Relaxed surfaces of RuMn4SiB2 (I4/mcm)

Miller indices refer to the conventional cell with roughly a = 5.7 Å, c = 10.4 Å. A slab's termination, or an adsorbate's site, needn't be the most stable one. Unless it was free, the lattice is the bulk crystal's, which may come from another functional.

A (105) slab (24 B, 48 Mn, 12 Ru and 12 Si atoms, net moment 149.5 μB), relaxed in r2SCAN with the first 39 atoms held:
96
Lattice="5.6939 0 0 -2.847 15.2009 0 0 0 27.5877" pbc="T T F"
Mn 0.937 2.485 11.389
Mn -0.937 8.624 11.547
B -0.669 12.984 11.532
Si 0 4.677 11.796
Mn 4.757 0.73 12.046
B 2.178 11.571 12.061
Mn 0.937 6.869 12.204
Ru 0 10.944 12.296
Mn -0.937 15.019 12.388
Mn 3.784 5.958 12.545
B 3.516 10.318 12.53
Si 2.847 2.011 12.795
Mn 0.937 13.265 13.045
B 0.669 8.905 13.06
Mn 1.91 4.203 13.203
Ru 2.847 8.278 13.294
Mn -1.91 12.353 13.386
Mn 4.757 3.292 13.544
B -0.669 7.652 13.529
Si 2.847 14.546 13.794
Mn 1.91 10.599 14.044
B 2.178 6.239 14.058
Mn 0.937 1.537 14.201
Ru 0 5.612 14.293
Mn -0.937 9.687 14.385
Mn 3.784 0.626 14.543
B 3.516 4.986 14.528
Si 0 11.88 14.793
Mn 0.937 7.933 15.042
B 0.669 3.573 15.057
Mn -0.937 14.072 15.2
Ru 2.847 2.946 15.292
Mn 3.784 7.021 15.384
B 5.025 2.32 15.527
Mn 1.91 13.161 15.542
Si 2.847 9.214 15.791
Mn 1.91 5.267 16.041
B 2.178 0.907 16.056
Mn -1.91 11.406 16.199
Mn 4.688 4.971 7.258
Mn 1.824 4.134 7.549
Si 2.885 0.178 7.788
Mn 3.849 2.331 8.238
B -0.733 6.945 8.173
Ru 2.847 6.374 8.338
Mn 0.97 1.491 8.501
B 0.63 5.851 8.486
Si 2.85 12.694 8.825
Mn 3.921 8.693 8.912
B 3.483 4.389 9.084
Mn 1.853 14.818 9.236
Ru -0.01 3.749 9.315
Mn 0.827 7.804 9.397
B 2.171 3.123 9.543
Mn -0.987 14.026 9.502
Si 0.072 10.057 9.762
B 5.035 1.694 10.049
Mn -0.968 6.028 10.102
Mn 1.004 12.185 10.241
Ru 2.845 1.083 10.304
Mn 1.884 5.154 10.387
B 0.66 0.452 10.513
Mn -1.846 11.331 10.504
Si 2.82 7.365 10.722
Mn 3.783 3.392 11.048
B 0.659 14.23 11.052
Mn 1.903 9.532 11.258
Ru 2.858 13.615 11.313
Ru 0.008 0.272 16.282
Mn 4.753 4.355 16.329
Mn 0.943 10.499 16.545
B 0.66 14.86 16.533
Si -0.026 6.526 16.867
Mn 0.995 2.544 17.101
B -2.176 13.436 17.06
Mn -0.966 8.737 17.199
Mn 3.859 1.707 17.334
Ru -0.002 12.805 17.266
Mn 1.882 7.866 17.49
B 2.19 12.187 17.531
Si 2.917 3.826 17.823
B -0.669 10.768 18.031
Mn -0.966 15.062 18.084
Mn 3.675 6.083 18.19
Ru 2.838 10.148 18.285
Mn 1.833 14.236 18.348
B 0.639 9.501 18.496
Mn 1.07 5.191 18.678
Si -0.028 1.182 18.815
B 3.475 8.032 19.11
Mn -1.837 12.417 19.061
Ru -0.001 7.513 19.242
Mn 0.975 11.6 19.35
B 2.112 6.943 19.419
Mn -1.016 9.75 20.019
Mn 1.834 8.922 20.328
